Relaxed surfaces of PAgCu2S4 (Pmn21)

Miller indices refer to the conventional cell with roughly a = 7.6 Å, b = 6.3 Å, c = 6.2 Å. A slab's termination, or an adsorbate's site, needn't be the most stable one. Unless it was free, the lattice is the bulk crystal's, which may come from another functional.

A (010) slab (4 Ag, 8 Cu, 4 P and 16 S atoms), relaxed in r2SCAN:
32
Lattice="6.1764 0 0 0 7.6339 0 0 0 24.8992" pbc="T T F"
S 3.911 2.136 7.163
S 3.911 5.498 7.163
S 1.083 3.817 7.662
Cu 6.009 2.021 7.907
Cu 6.009 5.613 7.907
P 3.165 3.817 8.068
Ag 3.121 0 8.336
S 0.597 0 8.531
Ag 0 3.817 10.1
S 3.608 3.817 10.13
P 0.015 0 10.532
S 4.128 0 10.711
Cu 3.06 1.932 11.296
Cu 3.06 5.702 11.296
S 0.779 1.703 11.438
S 0.779 5.931 11.438
S 3.867 2.114 13.461
S 3.867 5.52 13.461
Cu 6.148 1.885 13.604
Cu 6.148 5.749 13.604
S 1.039 3.817 14.188
P 3.103 3.817 14.367
S 0.52 0 14.769
Ag 3.089 0 14.8
S 3.685 3.817 16.368
Ag 0.032 3.817 16.563
P 0.077 0 16.831
Cu 2.921 1.796 16.992
Cu 2.921 5.838 16.992
S 4.172 0 17.237
S 0.823 1.681 17.736
S 0.823 5.953 17.736

A (120) slab (8 Ag, 16 Cu, 8 P and 32 S atoms), relaxed in r2SCAN:
64
Lattice="6.1764 0 0 0 16.5042 0 0 0 26.8402" pbc="T T F"
S 4.053 4.055 7.146
S 0.452 6.779 7.504
Cu 6.158 4.598 7.822
Ag 2.763 6.036 7.84
S 1.154 2.775 8.222
S 3.981 1.003 8.493
P 3.238 2.899 8.633
Cu 6.084 1.26 9.2
P 6.175 7.484 9.381
S 4.071 7.558 9.439
S 0.731 9.394 9.601
S 3.9 13.682 10.071
Cu 2.864 9.26 10.18
Ag 3.13 16.084 10.412
Ag 0.026 3.757 10.489
S 3.625 3.779 10.513
S 0.623 16.168 10.608
Cu 3.039 6.014 10.787
Cu 5.975 14.092 10.76
S 0.745 6.215 10.876
S 1.073 12.388 11.331
S 3.956 10.652 11.489
Cu 0.054 10.353 11.575
P 3.133 12.574 11.606
Cu 3.079 2.538 12.342
P 0.025 0.466 12.438
S 4.139 0.532 12.572
S 0.794 2.384 12.569
S 3.864 6.628 12.874
Cu 6.14 6.877 12.926
Ag 3.082 9.09 13.335
S 0.547 9.048 13.362
Ag 6.17 13.325 13.505
S 3.635 13.368 13.479
Cu 3.052 15.539 13.914
S 0.776 15.787 13.966
S 3.882 3.527 14.271
S 1.051 5.379 14.268
P 3.113 5.445 14.403
Cu 6.168 3.373 14.499
P 0.045 9.841 15.234
Cu 3.142 12.063 15.265
S 0.868 11.763 15.352
S 4.161 10.027 15.509
S 3.833 16.201 15.964
Cu 2.887 8.323 16.08
Cu 6.127 16.401 16.053
S 3.711 6.247 16.232
S 0.537 2.132 16.327
Ag 3.114 2.154 16.351
Ag 0.041 6.331 16.428
Cu 5.952 13.155 16.66
S 0.812 8.733 16.77
S 3.82 13.021 17.239
S 0.983 14.857 17.402
P 3.086 14.931 17.459
Cu 2.996 4.651 17.641
P 0.15 3.012 18.207
S 0.892 4.908 18.347
S 4.242 3.137 18.618
Cu 3.07 1.313 19.018
Ag 5.851 16.379 19
S 3.54 15.636 19.336
S 0.965 1.857 19.694

A (110) slab (6 Ag, 12 Cu, 6 P and 24 S atoms), relaxed in r2SCAN:
48
Lattice="6.1764 0 0 0 9.8772 0 0 0 27.9446" pbc="T T F"
S 0.459 9.443 7.191
S 4.028 6.755 7.659
Ag 2.782 8.88 7.676
Cu 6.108 7.481 8.142
S 0.747 2.663 8.433
P 0.02 0.776 8.797
S 4.095 0.84 8.832
Cu 2.867 2.661 9.042
S 1.135 5.955 9.17
P 3.198 6.18 9.443
S 3.998 4.326 9.915
Cu 0.097 4.136 10.071
S 0.758 0.019 10.604
Cu 3.038 9.723 10.595
Ag 0.004 7.423 10.989
S 3.643 7.511 10.99
Ag 3.069 3.347 12.1
S 0.566 3.412 12.168
Cu 6.149 1.209 12.406
S 3.883 0.951 12.451
Cu 3.082 6.756 13.073
S 0.801 6.62 13.303
P 0.025 4.732 13.686
S 4.139 4.884 13.843
S 1.05 0.12 14.101
P 3.113 0.272 14.259
S 3.889 8.261 14.642
Cu 6.17 8.125 14.871
Cu 3.061 3.795 15.538
S 0.795 4.053 15.494
S 3.654 1.592 15.776
Ag 6.157 1.657 15.844
S 0.555 7.37 16.954
Ag 3.092 7.459 16.956
S 3.847 4.985 17.34
Cu 6.127 5.158 17.35
Cu 3.185 0.868 17.874
S 0.91 0.678 18.029
P 0.11 8.702 18.502
S 4.224 8.926 18.774
Cu 5.955 2.343 18.903
S 1.006 4.164 19.113
P 3.108 4.228 19.148
S 3.835 2.342 19.512
Cu 3.02 7.401 19.803
Ag 5.87 6.002 20.269
S 0.94 8.126 20.286
S 3.548 5.439 20.754

A (230) slab (12 Ag, 24 Cu, 12 P and 48 S atoms), relaxed in r2SCAN with the first 48 atoms held:
96
Lattice="6.1764 0 0 0 26.1078 0 0 0 27.0798" pbc="T T F"
Cu 6.148 10.411 10.876
P 0.019 16.965 10.903
S 0.789 18.894 10.923
S 3.877 23.22 10.876
Cu 6.148 23.484 10.865
Ag 3.054 25.662 10.893
S 0.543 25.703 10.969
S 4.128 17.068 11.091
S 1.04 22.094 12.324
S 3.631 13.458 12.446
Cu 3.059 2.643 12.539
Ag 6.142 13.499 12.521
Cu 3.059 15.678 12.549
S 0.789 15.942 12.539
S 3.877 20.268 12.492
P 3.107 22.197 12.512
P 0.019 0.563 12.736
S 3.877 6.818 12.709
Cu 6.148 7.082 12.698
Ag 3.054 9.26 12.726
Cu 6.148 20.116 12.708
S 0.789 2.492 12.755
S 0.543 9.301 12.801
S 4.128 0.666 12.923
S 1.04 5.692 14.157
S 3.877 3.866 14.325
P 3.107 5.795 14.344
S 3.631 23.164 14.279
Cu 3.059 12.349 14.371
Ag 6.142 23.205 14.354
Cu 3.059 25.384 14.382
S 0.789 25.648 14.371
Cu 6.148 3.714 14.541
S 3.877 16.523 14.541
Cu 6.148 16.787 14.531
P 0.019 10.269 14.568
S 0.789 12.198 14.588
S 0.543 19.007 14.634
Ag 3.054 18.966 14.559
S 4.128 10.371 14.756
S 1.04 15.398 15.989
S 3.631 6.762 16.111
Ag 6.142 6.803 16.187
Cu 3.059 8.982 16.215
S 0.789 9.246 16.204
S 3.877 13.571 16.157
P 3.107 15.5 16.177
Cu 3.059 22.055 16.204
S 4.024 3.638 7.186
S 0.435 6.38 7.27
Ag 2.745 5.685 7.656
Cu 6.116 4.258 7.798
S 1.123 2.505 8.382
S 3.926 0.746 8.827
P 3.205 2.654 8.791
S 3.938 13.427 9.021
S 4.057 7.294 9.14
P 6.159 7.26 9.072
S 0.692 9.187 9.058
S 0.447 16.088 9.101
Cu 6.035 1.096 9.461
Ag 2.804 15.563 9.547
Cu 2.822 9.061 9.593
Cu 6.016 14.001 9.643
S 1.058 12.347 10.414
Ag 0.013 3.689 10.557
S 3.61 3.703 10.581
Cu 3.029 5.963 10.694
S 0.732 6.176 10.709
S 3.916 10.583 10.728
P 3.125 12.5 10.659
Cu 2.887 18.815 11.277
Cu 5.975 13.651 15.803
S 3.821 0.182 16.371
Cu 6.117 0.394 16.386
P 0.037 19.965 16.421
S 0.828 21.883 16.352
S 0.522 2.654 16.499
Ag 3.101 2.669 16.522
S 4.146 20.118 16.666
Cu 2.928 18.465 17.436
Ag 5.892 16.902 17.533
Cu 5.91 23.404 17.487
Cu 2.947 5.261 17.619
S 0.968 25.171 17.94
S 3.535 16.377 17.979
S 3.78 23.279 18.022
P 3.071 25.205 18.007
S 0.849 19.039 18.059
P 0.117 3.704 18.288
S 0.838 5.611 18.253
S 4.212 3.853 18.698
Cu 3.028 2.099 19.282
Ag 5.833 0.673 19.424
S 3.524 26.086 19.809
S 0.936 2.719 19.894
